Relaxed structures from a DFT study of these cases:
- trimethylindium adsorbed on a full inhibitor layer of (dimethylamino)trimethylsilane (bound by SiMe3(NMe2) + H* → SiC3H9* + C2H7N; 2.8 per nm²) on amorphous SiO2 with 4.1 OH per nm²
- the reaction O-H* + InMe3 → O-InMe2* + CH4 (InMe3 = trimethylindium) at a full inhibitor layer of (dimethylamino)trimethylsilane (bound by SiMe3(NMe2) + H* → SiC3H9* + C2H7N; 2.8 per nm²) on amorphous SiO2 with 4.1 OH per nm²
- the reaction O-[C3H9Si]* + InMe3 → O-InMe2* + [C3H9Si]Me (InMe3 = trimethylindium) at a full inhibitor layer of (dimethylamino)trimethylsilane (bound by SiMe3(NMe2) + H* → SiC3H9* + C2H7N; 2.8 per nm²) on amorphous SiO2 with 4.1 OH per nm²
- trimethylindium adsorbed on a full inhibitor layer of (dimethylamino)trimethylsilane (bound by SiMe3(NMe2) + H* → SiC3H9* + C2H7N; 2.8 per nm²), less one molecule per cell, on amorphous SiO2 with 4.1 OH per nm²
- the reaction O-H* + InMe3 → O-InMe2* + CH4 (InMe3 = trimethylindium) at a full inhibitor layer of (dimethylamino)trimethylsilane (bound by SiMe3(NMe2) + H* → SiC3H9* + C2H7N; 2.8 per nm²), less one molecule per cell, on amorphous SiO2 with 4.1 OH per nm²
- the reaction O-[C3H9Si]* + InMe3 → O-InMe2* + [C3H9Si]Me (InMe3 = trimethylindium) at a full inhibitor layer of (dimethylamino)trimethylsilane (bound by SiMe3(NMe2) + H* → SiC3H9* + C2H7N; 2.8 per nm²), less one molecule per cell, on amorphous SiO2 with 4.1 OH per nm²

They can include metastable forms and reference structures, such as a clean host or a free molecule. Learned potentials proposed many of the starting structures, and made any amorphous part.

A slab (C9H36O60Si32), relaxed in r2SCAN+rVV10 with the first 34 atoms held:
137
Lattice="12.0481 0 0 -0.1842 12.0409 0 0 0 27.5" pbc="T T F"
H 6.495 8.504 6
H 1.397 2.37 6.221
H 5.891 4.253 6.189
H 11.44 11.547 6.235
O 0.269 11.591 6.618
O 0.771 2.226 6.933
O 8.161 3.645 7.092
H 10.633 4.226 7.212
Si 6.606 3.958 7.436
Si 6.571 8.685 7.449
Si 0.771 0.764 7.654
O 7.192 10.182 7.743
H 2.94 4.14 7.884
Si 9.444 3.98 8.027
O 5.941 2.668 8.148
O 7.549 7.546 8.092
O 5.076 8.57 8.086
O 2.237 0.405 8.21
O 6.488 5.182 8.481
O 9.145 0.083 8.704
O 11.695 0.874 8.784
O 9.067 5.368 8.81
O 3.884 10.753 8.875
O 9.703 2.679 8.951
Si 7.654 6.183 8.968
Si 7.948 10.878 9
Si 3.326 0.06 9.347
Si 10.2 1.178 9.301
Si 4.285 9.267 9.312
O 8.806 9.659 9.647
O 2.968 8.441 9.835
O 6.863 11.426 10.101
O 5.329 9.28 10.562
O 2.308 11.819 10.685
Si 3.012 4.303 9.327
O 3.041 5.899 9.45
O 4.472 1.16 9.661
Si 5.356 2.516 9.656
O 4.372 3.74 9.99
O 1.795 3.617 10.149
O 7.289 6.452 10.515
Si 2.86 7.019 10.568
O 6.541 2.64 10.759
O 10.336 1.099 10.907
Si 9.212 9.479 11.212
O 1.414 6.773 11.258
O 10.692 10.013 11.504
O 11.737 3.275 11.553
O 4.139 7.037 11.583
O 9.041 3.187 11.746
Si 1.305 3.325 11.668
O 9.007 7.961 11.703
Si 7.114 11.476 11.72
Si 10.451 2.374 11.916
Si 7.671 7.077 11.942
Si 4.972 8.405 11.919
Si 7.6 2.464 11.965
Si 1.994 0.294 12.13
O 7.898 0.881 12.069
O 8.202 10.368 12.092
O 1.97 1.928 12.2
O 0.309 11.832 12.371
O 6.411 7.962 12.53
O 1.715 4.581 12.642
Si 1.183 6.128 12.736
Si 11.379 10.64 12.829
O 5.916 11.218 12.783
O 3.992 9.256 12.877
O 7.985 5.95 13.045
O 11.725 6.135 13.33
O 2.74 11.62 13.254
O 10.691 1.879 13.424
O 7.067 2.877 13.44
O 0.184 9.397 13.419
O 1.945 7.22 13.685
O 10.301 11.318 13.851
Si 3.353 10.285 13.955
Si 1.134 8.48 14.363
Si 5.927 11.327 14.428
Si 10.208 0.765 14.494
Si 8.348 6.163 14.621
H 4.239 3.494 14.677
O 9.712 7.036 14.715
O 6.081 0.854 14.806
O 8.66 1.15 14.821
Si 7.256 1.953 14.777
H 5.195 4.979 14.769
H 6.637 7.564 14.807
H 1.856 1.811 14.91
Si 11.241 6.539 14.857
O 2.272 9.5 14.882
O 4.518 10.74 14.956
O 7.121 10.537 15.147
H 0.821 3.211 15.25
O 7.113 6.923 15.347
C 4.604 4.27 15.354
O 8.717 4.797 15.393
O 0.133 7.757 15.414
C 1.379 2.39 15.705
H 8.04 4.164 15.716
H 3.732 4.806 15.738
O 11.013 0.871 15.862
H 10.565 4.78 15.929
O 11.388 5.29 15.87
O 7.028 2.918 16.06
H 2.174 2.834 16.305
H 9.286 8.618 16.332
H 9.968 10.243 16.361
H 1.302 11.237 16.477
Si 5.611 3.555 16.745
Si 0.274 1.336 16.765
C 9.233 9.584 16.829
Si 7.536 10.317 16.765
H 4.419 1.384 16.964
H 6.195 8.248 17.123
H 8.54 0.567 17.338
C 0.961 11.834 17.325
H 6.709 5.662 17.45
H 5.252 9.703 17.477
H 6.79 0.447 17.561
C 4.689 2.205 17.631
C 6.24 9.244 17.562
C 7.549 11.951 17.665
H 2.026 0.039 17.925
H 11.207 3.235 17.896
C 6.19 4.841 17.948
H 9.53 9.446 17.873
H 0.308 11.204 17.934
H 3.765 2.615 18.05
C 11.661 2.295 18.215
H 5.269 1.801 18.463
H 5.337 5.269 18.481
H 6.462 9.127 18.626
H 6.861 4.405 18.691
H 7.693 11.752 18.732
H 10.907 1.716 18.752
H 0.409 2.541 18.921

A slab (C9H36O60Si32), relaxed in r2SCAN+rVV10 with the first 34 atoms held:
137
Lattice="12.0481 0 0 -0.1842 12.0409 0 0 0 27.5" pbc="T T F"
H 6.495 8.504 6
H 1.397 2.37 6.221
H 5.891 4.253 6.189
H 11.44 11.547 6.235
O 0.269 11.591 6.618
O 0.771 2.226 6.933
O 8.161 3.645 7.092
H 10.633 4.226 7.212
Si 6.606 3.958 7.436
Si 6.571 8.685 7.449
Si 0.771 0.764 7.654
O 7.192 10.182 7.743
H 2.94 4.14 7.884
Si 9.444 3.98 8.027
O 5.941 2.668 8.148
O 7.549 7.546 8.092
O 5.076 8.57 8.086
O 2.237 0.405 8.21
O 6.488 5.182 8.481
O 9.145 0.083 8.704
O 11.695 0.874 8.784
O 9.067 5.368 8.81
O 3.884 10.753 8.875
O 9.703 2.679 8.951
Si 7.654 6.183 8.968
Si 7.948 10.878 9
Si 3.326 0.06 9.347
Si 10.2 1.178 9.301
Si 4.285 9.267 9.312
O 8.806 9.659 9.647
O 2.968 8.441 9.835
O 6.863 11.426 10.101
O 5.329 9.28 10.562
O 2.308 11.819 10.685
Si 3.013 4.302 9.329
O 3.034 5.898 9.459
O 4.471 1.161 9.661
Si 5.357 2.515 9.657
O 4.376 3.742 9.99
O 1.798 3.613 10.152
O 7.288 6.452 10.516
Si 2.858 7.022 10.575
O 6.542 2.635 10.764
O 10.34 1.097 10.906
Si 9.216 9.474 11.208
O 1.415 6.782 11.274
O 10.702 10.001 11.48
O 11.74 3.275 11.562
O 4.138 7.04 11.587
O 9.047 3.183 11.742
Si 1.309 3.327 11.673
O 9.009 7.957 11.701
Si 7.119 11.471 11.719
Si 10.455 2.369 11.917
Si 7.67 7.077 11.943
Si 4.972 8.408 11.921
Si 7.607 2.459 11.966
Si 1.996 0.297 12.131
O 7.904 0.876 12.073
O 8.209 10.364 12.087
O 1.973 1.931 12.207
O 0.311 11.832 12.365
O 6.412 7.965 12.53
O 1.719 4.585 12.645
Si 1.189 6.132 12.751
Si 11.387 10.629 12.805
O 5.923 11.209 12.783
O 3.992 9.26 12.881
O 7.983 5.951 13.048
O 2.746 11.629 13.255
O 10.692 1.865 13.422
O 7.09 2.87 13.447
O 11.734 6.133 13.354
O 0.203 9.392 13.389
O 1.952 7.223 13.702
O 10.285 11.292 13.81
Si 3.355 10.294 13.957
Si 1.141 8.493 14.362
Si 5.937 11.319 14.428
Si 10.223 0.73 14.477
Si 8.352 6.167 14.621
H 4.274 3.527 14.651
O 9.71 7.051 14.71
O 6.106 0.846 14.805
O 8.688 1.141 14.844
Si 7.282 1.943 14.782
H 5.238 5.005 14.762
H 6.639 7.564 14.822
Si 11.242 6.564 14.871
O 2.271 9.518 14.887
O 4.524 10.745 14.957
H 0.666 3.227 15.091
H 1.912 1.97 15.196
O 7.125 10.522 15.15
C 4.642 4.294 15.338
O 8.73 4.802 15.394
O 7.115 6.918 15.355
O 0.128 7.793 15.413
H 8.055 4.166 15.711
H 3.771 4.83 15.724
O 11.091 0.765 15.812
C 1.228 2.594 15.779
O 11.388 5.346 15.917
H 10.573 4.824 15.977
O 7.048 2.91 16.062
H 9.29 8.63 16.326
H 1.831 3.259 16.401
H 9.968 10.254 16.424
Si 5.625 3.551 16.731
Si 0.095 1.551 16.821
Si 7.525 10.306 16.772
H 4.409 1.389 16.889
C 9.224 9.579 16.853
H 1.441 11.662 17.027
H 6.162 8.243 17.1
H 8.514 0.558 17.359
H 6.761 0.435 17.548
H 10.382 3.176 17.469
H 6.726 5.64 17.479
H 5.243 9.703 17.501
C 4.659 2.203 17.573
C 6.226 9.229 17.56
C 1.047 0.234 17.724
C 7.519 11.941 17.671
H 3.719 2.622 17.945
H 9.498 9.407 17.898
C 11.108 2.557 18
C 6.209 4.809 17.961
H 0.192 11.61 18.274
H 1.748 0.67 18.439
H 5.193 1.788 18.429
H 5.364 5.224 18.516
H 11.717 3.221 18.617
H 6.462 9.085 18.618
H 10.545 1.897 18.666
H 6.889 4.351 18.684
H 7.641 11.744 18.741

A slab (C12H45InO60Si32), relaxed in r2SCAN+rVV10 with the first 34 atoms held:
150
Lattice="12.0481 0 0 -0.1842 12.0409 0 0 0 27.5" pbc="T T F"
H 6.495 8.504 6
H 1.397 2.37 6.221
H 5.891 4.253 6.189
H 11.44 11.547 6.235
O 0.269 11.591 6.618
O 0.771 2.226 6.933
O 8.161 3.645 7.092
H 10.633 4.226 7.212
Si 6.606 3.958 7.436
Si 6.571 8.685 7.449
Si 0.771 0.764 7.654
O 7.192 10.182 7.743
H 2.94 4.14 7.884
Si 9.444 3.98 8.027
O 5.941 2.668 8.148
O 7.549 7.546 8.092
O 5.076 8.57 8.086
O 2.237 0.405 8.21
O 6.488 5.182 8.481
O 9.145 0.083 8.704
O 11.695 0.874 8.784
O 9.067 5.368 8.81
O 3.884 10.753 8.875
O 9.703 2.679 8.951
Si 7.654 6.183 8.968
Si 7.948 10.878 9
Si 3.326 0.06 9.347
Si 10.2 1.178 9.301
Si 4.285 9.267 9.312
O 8.806 9.659 9.647
O 2.968 8.441 9.835
O 6.863 11.426 10.101
O 5.329 9.28 10.562
O 2.308 11.819 10.685
Si 3.014 4.31 9.324
O 3.045 5.905 9.454
O 4.471 1.16 9.66
Si 5.351 2.516 9.652
O 4.371 3.741 9.99
O 1.79 3.625 10.132
O 7.314 6.427 10.529
Si 2.849 7.021 10.576
O 6.545 2.634 10.745
O 10.339 1.106 10.909
Si 9.207 9.494 11.22
O 1.401 6.762 11.261
O 11.745 3.279 11.547
O 10.67 10.055 11.546
O 4.13 7.042 11.59
O 9.045 3.199 11.719
Si 1.313 3.332 11.655
O 9.018 7.971 11.701
Si 7.107 11.487 11.72
Si 10.454 2.388 11.909
Si 7.61 2.471 11.943
Si 7.685 7.083 11.946
Si 4.974 8.404 11.917
Si 1.991 0.296 12.123
O 7.906 0.888 12.073
O 8.181 10.367 12.1
O 1.983 1.931 12.166
O 0.304 11.852 12.391
O 6.423 7.974 12.503
O 1.738 4.578 12.632
Si 1.18 6.118 12.748
O 5.901 11.252 12.78
O 4.022 9.267 12.889
Si 11.367 10.672 12.873
O 8.009 6.01 13.109
O 2.739 11.617 13.238
O 10.67 1.916 13.428
O 7.076 2.908 13.41
O 11.748 6.08 13.396
O 0.157 9.421 13.466
O 1.945 7.238 13.661
Si 3.349 10.29 13.95
O 10.314 11.381 13.911
H 1.414 1.567 14.443
Si 1.128 8.476 14.372
Si 5.898 11.364 14.423
Si 10.2 0.837 14.534
H 4.207 3.419 14.455
H 5.021 4.984 14.569
Si 8.338 6.387 14.661
O 6.075 0.892 14.799
Si 7.234 2.006 14.761
O 9.784 7.078 14.787
H 6.905 8.11 14.769
O 8.649 1.226 14.868
Si 11.293 6.464 14.95
O 2.283 9.491 14.865
O 4.491 10.79 14.96
C 4.467 4.231 15.139
O 7.073 10.547 15.151
O 7.173 7.33 15.267
O 0.17 7.745 15.443
C 1.57 1.902 15.466
H 1.337 2.972 15.486
H 3.533 4.693 15.471
O 8.447 5.074 15.621
H 2.627 1.77 15.697
H 7.788 4.34 15.69
O 10.986 1.013 15.918
O 11.371 5.244 15.948
O 6.926 3.027 15.989
H 0.385 10.623 16.128
H 9.48 9.024 16.251
H 9.867 10.731 16.466
Si 0.442 1.003 16.63
Si 5.457 3.639 16.594
H 3.57 7.285 16.645
C 9.253 9.912 16.842
Si 7.47 10.395 16.786
H 4.443 1.4 16.998
C 0.694 11.266 16.952
H 1.766 11.121 17.104
H 6.335 5.891 17.176
H 6.307 8.209 17.194
H 8.118 0.752 17.338
H 2.18 6.377 17.294
In 9.919 5.017 17.44
C 2.834 7.234 17.448
H 2.232 8.141 17.442
H 9.75 2.283 17.478
H 5.266 9.597 17.527
H 6.412 0.35 17.592
C 4.589 2.318 17.57
C 6.287 9.214 17.608
C 5.926 5.039 17.72
C 7.249 12.016 17.674
H 0.174 10.91 17.845
H 3.605 2.69 17.869
H 9.558 9.722 17.873
H 8.759 7.387 18.104
H 0.238 2.962 18.152
H 8.326 3.014 18.241
C 9.411 3.062 18.154
H 5.034 5.387 18.246
H 10.52 7.576 18.155
C 0.421 1.892 18.263
C 9.692 6.92 18.418
H 3.349 7.147 18.403
H 5.143 2.074 18.479
H 6.651 4.726 18.476
H 1.407 1.768 18.72
H 6.531 9.151 18.672
H 7.446 11.847 18.737
H 11.733 1.481 18.954
H 9.846 2.904 19.139
H 9.667 6.784 19.499

A slab (C11H41InO60Si32), relaxed in r2SCAN+rVV10 with the first 34 atoms held:
145
Lattice="12.0481 0 0 -0.1842 12.0409 0 0 0 27.5" pbc="T T F"
H 6.495 8.504 6
H 1.397 2.37 6.221
H 5.891 4.253 6.189
H 11.44 11.547 6.235
O 0.269 11.591 6.618
O 0.771 2.226 6.933
O 8.161 3.645 7.092
H 10.633 4.226 7.212
Si 6.606 3.958 7.436
Si 6.571 8.685 7.449
Si 0.771 0.764 7.654
O 7.192 10.182 7.743
H 2.94 4.14 7.884
Si 9.444 3.98 8.027
O 5.941 2.668 8.148
O 7.549 7.546 8.092
O 5.076 8.57 8.086
O 2.237 0.405 8.21
O 6.488 5.182 8.481
O 9.145 0.083 8.704
O 11.695 0.874 8.784
O 9.067 5.368 8.81
O 3.884 10.753 8.875
O 9.703 2.679 8.951
Si 7.654 6.183 8.968
Si 7.948 10.878 9
Si 3.326 0.06 9.347
Si 10.2 1.178 9.301
Si 4.285 9.267 9.312
O 8.806 9.659 9.647
O 2.968 8.441 9.835
O 6.863 11.426 10.101
O 5.329 9.28 10.562
O 2.308 11.819 10.685
Si 3.014 4.31 9.323
O 3.044 5.904 9.455
O 4.471 1.16 9.66
Si 5.351 2.516 9.652
O 4.372 3.741 9.991
O 1.79 3.623 10.13
O 7.313 6.428 10.528
Si 2.848 7.021 10.576
O 6.544 2.634 10.746
O 10.339 1.104 10.908
Si 9.208 9.495 11.22
O 1.399 6.762 11.26
O 11.746 3.279 11.546
O 10.671 10.052 11.549
O 4.13 7.042 11.589
O 9.045 3.2 11.713
Si 1.314 3.332 11.653
O 9.019 7.971 11.698
Si 7.107 11.488 11.719
Si 10.454 2.389 11.906
Si 7.611 2.472 11.943
Si 7.687 7.082 11.945
Si 4.975 8.403 11.917
Si 1.99 0.295 12.124
O 7.906 0.888 12.076
O 8.18 10.366 12.099
O 1.982 1.931 12.167
O 0.302 11.852 12.393
O 6.423 7.97 12.505
O 1.738 4.578 12.629
Si 1.179 6.119 12.748
O 5.898 11.252 12.775
O 4.026 9.262 12.894
Si 11.366 10.672 12.877
O 8.018 6.008 13.104
O 2.737 11.609 13.233
O 10.666 1.918 13.425
O 7.086 2.913 13.411
O 11.75 6.079 13.402
O 0.154 9.423 13.477
O 1.944 7.241 13.658
O 10.31 11.382 13.912
Si 3.349 10.286 13.951
H 1.26 1.731 14.439
H 4.188 3.424 14.432
Si 1.129 8.475 14.377
Si 5.896 11.368 14.417
Si 10.202 0.839 14.535
H 5.046 4.967 14.517
Si 8.347 6.377 14.658
H 6.861 8.055 14.738
O 6.077 0.897 14.787
Si 7.238 2.01 14.762
O 9.789 7.074 14.793
O 8.654 1.231 14.88
O 2.287 9.488 14.873
Si 11.298 6.46 14.958
O 4.488 10.799 14.959
C 4.473 4.24 15.1
O 7.069 10.552 15.146
O 7.175 7.311 15.265
H 2.642 1.279 15.433
H 3.553 4.734 15.424
C 1.658 1.75 15.453
O 0.18 7.737 15.451
O 8.458 5.058 15.608
H 1.784 2.804 15.711
H 7.786 4.336 15.685
O 11.008 1.016 15.906
O 6.917 3.028 15.989
O 11.372 5.239 15.955
H 9.48 9.061 16.248
H 0.3 10.542 16.181
H 9.844 10.768 16.502
Si 0.459 0.942 16.624
Si 5.44 3.643 16.569
Si 7.449 10.396 16.784
H 4.394 1.419 16.941
C 9.237 9.933 16.854
C 0.618 11.193 16.995
H 6.368 5.87 17.165
H 6.349 8.183 17.206
H 1.678 11.006 17.176
H 8.042 0.764 17.337
In 9.913 5 17.437
C 4.546 2.327 17.526
H 9.757 2.264 17.473
H 5.245 9.539 17.455
H 6.347 0.319 17.594
C 6.274 9.196 17.59
C 5.897 5.044 17.7
C 7.193 12.011 17.674
H 3.562 2.709 17.813
H 9.535 9.726 17.884
H 0.062 10.883 17.883
H 8.733 7.379 18.029
H 0.291 2.946 18.084
C 0.458 1.877 18.231
H 8.336 2.991 18.25
C 9.42 3.042 18.153
H 4.994 5.438 18.174
H 10.488 7.558 18.179
H 5.083 2.066 18.44
C 9.644 6.907 18.398
H 6.569 4.718 18.498
H 1.444 1.755 18.691
H 6.473 9.172 18.666
H 7.397 11.848 18.737
H 11.765 1.5 18.936
H 9.865 2.885 19.135
H 9.556 6.778 19.477

A slab (C9H36O60Si32), relaxed in r2SCAN+rVV10 with the first 34 atoms held:
137
Lattice="12.0481 0 0 -0.1842 12.0409 0 0 0 27.5" pbc="T T F"
H 6.495 8.504 6
H 1.397 2.37 6.221
H 5.891 4.253 6.189
H 11.44 11.547 6.235
O 0.269 11.591 6.618
O 0.771 2.226 6.933
O 8.161 3.645 7.092
H 10.633 4.226 7.212
Si 6.606 3.958 7.436
Si 6.571 8.685 7.449
Si 0.771 0.764 7.654
O 7.192 10.182 7.743
H 2.94 4.14 7.884
Si 9.444 3.98 8.027
O 5.941 2.668 8.148
O 7.549 7.546 8.092
O 5.076 8.57 8.086
O 2.237 0.405 8.21
O 6.488 5.182 8.481
O 9.145 0.083 8.704
O 11.695 0.874 8.784
O 9.067 5.368 8.81
O 3.884 10.753 8.875
O 9.703 2.679 8.951
Si 7.654 6.183 8.968
Si 7.948 10.878 9
Si 3.326 0.06 9.347
Si 10.2 1.178 9.301
Si 4.285 9.267 9.312
O 8.806 9.659 9.647
O 2.968 8.441 9.835
O 6.863 11.426 10.101
O 5.329 9.28 10.562
O 2.308 11.819 10.685
Si 3.024 4.304 9.326
O 3.059 5.899 9.447
O 4.475 1.159 9.662
Si 5.361 2.511 9.657
O 4.379 3.735 9.997
O 1.8 3.625 10.146
O 7.314 6.461 10.52
Si 2.868 7.018 10.566
O 6.561 2.631 10.753
O 10.326 1.073 10.905
O 1.416 6.763 11.243
Si 9.201 9.486 11.22
O 10.672 10.043 11.521
O 11.745 3.241 11.552
O 4.138 7.037 11.586
Si 1.316 3.321 11.664
O 9.019 7.97 11.725
Si 7.097 11.477 11.715
O 9.061 3.164 11.814
Si 10.476 2.323 11.92
Si 4.976 8.404 11.924
Si 7.59 2.444 11.982
Si 7.673 7.094 11.959
Si 1.995 0.29 12.133
O 7.91 0.871 12.081
O 8.173 10.361 12.094
O 1.986 1.928 12.192
O 0.301 11.85 12.38
O 6.414 7.97 12.519
O 1.701 4.579 12.642
Si 1.176 6.131 12.722
O 5.861 11.267 12.736
Si 11.366 10.662 12.847
O 3.99 9.257 12.875
O 7.983 5.954 13.041
O 11.711 6.144 13.308
O 2.73 11.612 13.258
O 10.703 1.85 13.434
O 7.051 2.886 13.443
O 0.171 9.418 13.435
H 9.372 3.843 13.602
O 1.925 7.227 13.674
O 10.292 11.333 13.879
Si 3.356 10.28 13.958
Si 1.122 8.486 14.364
Si 5.916 11.353 14.383
Si 10.183 0.772 14.534
O 9.393 4.247 14.479
Si 8.615 5.687 14.506
H 1.076 2.134 14.594
H 4.123 3.452 14.689
O 6.085 0.87 14.795
Si 7.238 1.998 14.817
O 8.648 1.197 14.86
Si 11.312 6.474 14.882
O 9.731 6.816 14.862
O 2.274 9.492 14.883
O 4.523 10.757 14.948
H 4.995 4.963 14.99
O 7.152 10.552 14.998
O 0.119 7.762 15.413
C 4.425 4.161 15.465
H 2.467 1.694 15.574
C 1.472 2.143 15.611
H 11.193 4.436 15.636
O 7.513 5.661 15.675
H 9.635 9.065 15.682
O 11.701 5.231 15.846
O 10.979 0.902 15.907
H 1.584 3.19 15.897
H 3.514 4.602 15.878
H 7.35 4.748 15.965
O 6.927 2.94 16.095
H 6.638 7.765 16.336
H 1.081 11 16.467
C 9.36 9.646 16.561
Si 7.555 10.064 16.55
H 9.98 10.544 16.584
H 4.452 1.058 16.818
Si 0.318 1.227 16.756
Si 5.436 3.354 16.801
H 5.416 8.905 16.923
C 6.47 8.622 16.99
C 0.852 11.649 17.315
H 9.607 9.047 17.442
H 7.981 0.326 17.46
C 4.593 1.868 17.535
C 7.218 11.477 17.718
H 6.16 11.745 17.723
H 6.19 5.508 17.81
H 3.608 2.177 17.897
H 11.508 3.25 17.908
H 1.787 11.81 17.859
H 6.665 8.296 18.015
H 0.168 11.11 17.974
C 11.874 2.268 18.215
C 5.845 4.539 18.173
H 5.151 1.483 18.391
H 7.487 11.19 18.738
H 11.091 1.779 18.798
H 6.615 4.123 18.828
H 4.953 4.71 18.781
H 0.68 2.432 18.878

A slab (C12H45InO60Si32), relaxed in r2SCAN+rVV10 with the first 34 atoms held:
150
Lattice="12.0481 0 0 -0.1842 12.0409 0 0 0 27.5" pbc="T T F"
H 6.495 8.504 6
H 1.397 2.37 6.221
H 5.891 4.253 6.189
H 11.44 11.547 6.235
O 0.269 11.591 6.618
O 0.771 2.226 6.933
O 8.161 3.645 7.092
H 10.633 4.226 7.212
Si 6.606 3.958 7.436
Si 6.571 8.685 7.449
Si 0.771 0.764 7.654
O 7.192 10.182 7.743
H 2.94 4.14 7.884
Si 9.444 3.98 8.027
O 5.941 2.668 8.148
O 7.549 7.546 8.092
O 5.076 8.57 8.086
O 2.237 0.405 8.21
O 6.488 5.182 8.481
O 9.145 0.083 8.704
O 11.695 0.874 8.784
O 9.067 5.368 8.81
O 3.884 10.753 8.875
O 9.703 2.679 8.951
Si 7.654 6.183 8.968
Si 7.948 10.878 9
Si 3.326 0.06 9.347
Si 10.2 1.178 9.301
Si 4.285 9.267 9.312
O 8.806 9.659 9.647
O 2.968 8.441 9.835
O 6.863 11.426 10.101
O 5.329 9.28 10.562
O 2.308 11.819 10.685
Si 3.018 4.303 9.327
O 3.068 5.898 9.452
O 4.478 1.157 9.665
Si 5.362 2.514 9.659
O 4.37 3.73 9.995
O 1.791 3.631 10.15
O 7.328 6.438 10.528
Si 2.875 7.02 10.567
O 6.557 2.664 10.757
O 10.336 1.062 10.9
O 1.421 6.776 11.236
Si 9.183 9.481 11.227
O 10.652 10.034 11.54
O 11.733 3.235 11.556
O 4.135 7.048 11.598
Si 1.301 3.323 11.665
O 9.02 7.962 11.729
Si 7.092 11.487 11.726
O 9.074 3.155 11.828
Si 10.482 2.298 11.927
Si 4.982 8.41 11.927
O 7.934 0.881 11.998
Si 7.591 2.445 11.979
Si 7.682 7.075 11.968
Si 1.97 0.297 12.111
O 8.159 10.358 12.107
O 1.967 1.931 12.2
O 0.275 11.85 12.322
O 6.428 7.976 12.491
O 1.666 4.583 12.645
Si 1.161 6.139 12.705
Si 11.415 10.626 12.832
O 5.897 11.341 12.812
O 4.027 9.28 12.896
O 7.966 5.963 13.085
O 11.677 6.218 13.235
O 2.674 11.588 13.229
O 10.74 1.785 13.428
O 0.265 9.39 13.354
O 7.063 2.848 13.451
H 9.394 3.886 13.459
O 1.938 7.184 13.692
Si 3.331 10.295 13.951
O 10.434 11.262 13.982
O 9.509 4.243 14.352
Si 1.149 8.462 14.352
Si 10.185 0.711 14.509
Si 8.627 5.614 14.53
Si 5.863 11.428 14.468
O 8.608 0.966 14.657
Si 7.316 1.968 14.827
Si 11.31 6.476 14.828
H 6.279 7.499 14.75
H 1.549 0.848 14.86
O 6.077 0.932 14.921
O 9.724 6.76 14.922
O 2.287 9.47 14.892
O 4.425 10.877 14.954
H 2.995 4.595 15.126
H 4.639 5.24 15.138
O 6.963 10.519 15.203
H 11.393 4.391 15.409
O 0.087 7.781 15.375
H 4.794 8.207 15.384
H 4.349 3.552 15.569
C 5.814 7.912 15.64
C 3.951 4.568 15.656
O 11.835 5.203 15.693
O 7.561 5.455 15.711
H 1.572 2.327 15.816
C 1.577 1.236 15.879
H 7.374 4.502 15.92
O 10.797 1.043 15.982
O 7.463 2.876 16.119
H 11.725 10.295 16.104
H 9.157 8.866 16.151
H 2.534 0.93 16.309
H 5.752 7.104 16.368
Si 6.74 9.338 16.377
Si 0.129 0.601 16.847
C 8.444 8.902 16.975
C -0.06 10.795 17.036
H 1.949 6.718 17.16
H 3.519 7.528 17.164
H 7.924 11.956 17.322
H 0.917 10.422 17.352
Si 3.729 5.038 17.453
H 8.451 7.92 17.454
H 4.677 10.188 17.459
In 8.923 2.436 17.59
H 10.684 4.526 17.629
C 2.938 6.729 17.626
H 8.795 9.637 17.702
H 1.581 3.876 17.78
C 5.69 9.957 17.793
H 11.252 10.479 17.779
H 9.026 5.085 17.905
H 6.126 5.621 17.93
C 8.4 0.471 18.211
H 2.918 2.789 18.178
C 9.754 4.313 18.153
C 2.56 3.818 18.263
H 5.774 3.932 18.276
H 6.098 10.834 18.294
C 5.377 4.949 18.352
C 0.012 1.401 18.524
H 11.933 2.484 18.479
H 5.617 9.157 18.536
H 2.798 6.985 18.68
H 9.038 12 18.707
H 7.552 0.526 18.894
H 11.256 0.975 19.127
H 0.947 1.222 19.061
H 9.944 4.309 19.226
H 2.419 4.04 19.324
H 5.261 5.188 19.413
